Relaxed surfaces of Ag3TaSe2S2 (C2)

Miller indices refer to the conventional cell with roughly a = 12.5 Å, b = 5.8 Å, c = 6.0 Å, beta = 117.0°. A slab's termination, or an adsorbate's site, needn't be the most stable one. Unless it was free, the lattice is the bulk crystal's, which may come from another functional.

A (100) slab (9 Ag, 6 S, 6 Se and 3 Ta atoms), relaxed in r2SCAN+rVV10:
24
Lattice="5.9311 0 0 0 5.7395 0 0 0 32.0407" pbc="T T F"
Se 4.593 1.302 8.804
S 1.727 4.945 9.277
Ag 0.227 3.098 9.635
Ag 3.262 2.915 10.44
Ta 0.12 0.262 10.452
S 4.657 4.687 11.747
Se 1.32 1.788 11.939
Ag 3.492 0.814 13.01
Ag 5.797 3.478 13.636
Se 2.164 4.508 14.424
S 4.771 1.679 14.984
Ta 3.273 3.057 16.02
Ag 0.307 5.363 16.02
S 1.774 1.679 17.056
Se 4.381 4.508 17.617
Ag 0.748 3.478 18.405
Ag 3.053 0.814 19.031
Se 5.225 1.788 20.102
S 1.888 4.687 20.294
Ta 0.494 0.262 21.588
Ag 3.283 2.915 21.6
Ag 0.387 3.098 22.405
S 4.818 4.945 22.763
Se 1.952 1.302 23.236

A (001) slab (18 Ag, 12 S, 12 Se and 6 Ta atoms), relaxed in r2SCAN+rVV10:
48
Lattice="5.7395 0 0 0 12.4082 0 0 0 30.7606" pbc="T T F"
Se 1.504 1.964 8.014
Se 4.524 8.561 8.169
S 0.905 5.758 9.029
Ag 5.45 0.625 9.197
Ag 2.719 7.392 9.473
S 3.494 11.702 9.529
Ag 0.067 3.428 9.652
Ta 5.59 7.572 10.034
Ta 2.517 1.258 10.111
S 1.276 9.148 10.871
S 3.772 2.994 10.958
Ag 2.091 4.921 11.102
Ag 5.067 10.643 11.219
Se 0.977 0.502 11.845
Se 4.154 6.615 11.803
Ag 0.057 2.773 12.747
Ag 3.125 8.806 12.79
Se 1.207 4.928 13.608
Se 4.023 11.087 13.642
Ag 2.136 0.648 14.209
Ag 5.024 6.86 14.31
S 1.081 8.592 14.535
S 3.919 2.359 14.597
Ta 2.597 4.045 15.386
Ta 5.467 10.224 15.375
S 3.951 5.677 16.225
S 1.049 11.91 16.163
Ag 2.154 7.409 16.451
Ag 5.006 1.213 16.552
Se 1.153 3.182 17.118
Se 4.076 9.341 17.153
Ag 0.256 5.463 17.971
Ag 2.926 11.496 18.013
Se 3.846 1.359 18.916
Se 1.284 7.654 18.957
Ag 2.197 3.626 19.541
Ag 4.961 9.348 19.659
S 0.902 11.275 19.803
S 4.145 5.121 19.89
Ta 5.387 0.602 20.649
Ta 2.72 6.697 20.727
Ag 2.937 10.841 21.108
S 0.624 2.567 21.231
Ag 5.589 6.877 21.288
Ag 2.581 1.236 21.563
S 3.774 8.511 21.731
Se 1.654 5.708 22.591
Se 4.373 12.305 22.746

A (20-1) slab (18 Ag, 12 S, 12 Se and 6 Ta atoms), relaxed in r2SCAN+rVV10 with the first 22 atoms held:
48
Lattice="5.7395 0 0 0 12.6983 0 0 0 30.3983" pbc="T T F"
S 1.134 5.123 11.869
S 4.004 11.473 11.869
Ag 3.101 3.435 12.616
Ag 0.231 9.785 12.616
S 1.134 1.747 13.363
S 4.004 8.097 13.363
Ag 5.058 5.824 13.45
Ag 2.188 12.173 13.45
Se 4.095 3.906 14.973
Se 1.225 10.255 14.973
Ta 5.54 1.979 15.199
Ta 2.67 8.328 15.199
Se 4.095 0.051 15.425
Se 1.225 6.4 15.425
Ag 2.188 4.483 16.948
Ag 5.058 10.832 16.948
S 1.134 2.21 17.036
S 4.004 8.559 17.036
Ag 3.101 0.522 17.782
Ag 0.231 6.871 17.782
S 4.004 5.183 18.529
S 1.134 11.532 18.529
S 3.756 10.307 8.105
S 0.909 3.74 8.225
Se 4.236 6.234 8.994
Ag 5.623 11.324 9.207
Se 1.697 0.339 9.284
Ag 2.721 4.236 9.717
Ag 4.775 8.641 9.735
Ta 5.583 4.45 10.034
Ta 2.718 10.967 10.022
Se 1.477 8.915 10.545
Se 4.333 2.423 10.593
Ag 3.123 6.748 11.367
Ag 0.217 0.354 11.463
Ag 3.086 9.952 18.935
Ag 0.253 3.558 19.031
Se 1.463 7.884 19.805
Se 4.347 1.391 19.853
Ta 2.713 5.857 20.364
Ta 5.588 12.038 20.376
Ag 1.906 1.666 20.663
Ag 5.591 6.07 20.681
Se 4.567 9.968 21.115
Ag 2.753 11.681 21.191
Se 1.366 4.072 21.404
S 3.778 6.566 22.173
S 0.886 -0.001 22.293

A (110) slab (18 Ag, 12 S, 12 Se and 6 Ta atoms), relaxed in r2SCAN+rVV10 with the first 20 atoms held:
48
Lattice="5.9311 0 0 0.307 12.4609 0 0 0 30.1833" pbc="T T F"
S 4.599 5.366 11.307
S 1.787 11.596 11.307
Ag 3.119 3.48 12.544
Ag 0.307 9.711 12.544
Se 4.941 1.631 12.705
Se 2.129 7.861 12.705
Ag 2.672 0.369 13.134
Ag 5.792 6.599 13.134
Se 1.297 4.414 14.149
Se 4.416 10.645 14.149
Ta 0.153 2.357 14.709
Ta 3.273 8.587 14.709
S 1.639 0.763 15.385
Ag 3.566 4.789 15.428
S 4.758 6.994 15.385
Ag 0.753 11.02 15.428
S 4.599 2.722 16.401
S 1.787 8.953 16.401
Ag 3.119 0.837 17.639
Ag 0.307 7.067 17.639
Se 2.216 10.281 7.537
Se 5.069 3.822 7.673
Ag 6.142 11.529 8.406
Se 1.337 6.59 8.51
Se 3.967 0.696 8.86
Ag 3.109 4.696 8.999
Ag 0.957 8.99 9.506
Ta 0.153 4.727 9.6
Ta 3.241 11.095 9.581
Ag 0.185 1.112 10.342
Ag 3.215 7.299 10.252
S 1.632 3.144 10.35
S 4.613 9.432 10.358
Se 5.219 11.422 17.821
Se 2.235 5.272 17.916
Ag 5.925 3.816 18.246
Ag 3.262 9.595 18.242
Se 1.432 1.674 19.413
Se 4.811 7.944 19.644
Ta 0.555 12.016 19.842
Ta 3.485 5.905 19.961
Ag 0.544 5.94 20.226
Ag 3.538 11.637 20.185
S 1.678 10.116 20.335
Ag 3.854 1.866 20.414
S 4.797 4.118 20.591
S 5.28 12.451 21.717
S 2.326 6.371 21.79

A (100) slab (12 Ag, 8 S, 8 Se and 4 Ta atoms), relaxed in r2SCAN+rVV10 with the first 10 atoms held:
32
Lattice="5.9311 0 0 0 5.7395 0 0 0 37.5709" pbc="T T F"
Ta 3.273 3.069 16.02
Ag 0.307 5.508 16.02
S 1.787 1.736 17.124
Se 4.416 4.514 17.588
Ag 0.753 3.552 18.51
Ag 2.979 0.682 19.06
Se 5.248 1.644 19.983
S 1.946 4.605 20.447
Ta 0.46 0.2 21.551
Ag 3.426 2.639 21.551
Se 4.593 1.288 8.796
S 1.732 4.936 9.291
Ag 0.218 3.095 9.614
Ta 0.118 0.257 10.453
Ag 3.261 2.879 10.453
S 4.649 4.676 11.737
Se 1.293 1.799 11.944
Ag 3.464 0.798 12.974
Ag 5.807 3.534 13.656
Se 2.154 4.545 14.457
S 4.744 1.701 14.938
S 4.92 4.571 22.633
Se 1.579 1.676 23.113
Ag 3.857 0.664 23.915
Ag 0.269 3.667 24.596
Se 2.44 4.669 25.627
S 5.015 1.806 25.834
Ag 0.472 0.009 27.118
Ta 3.615 3.126 27.118
Ag 3.515 0.225 27.957
S 2.001 2.067 28.28
Se 5.071 4.158 28.775
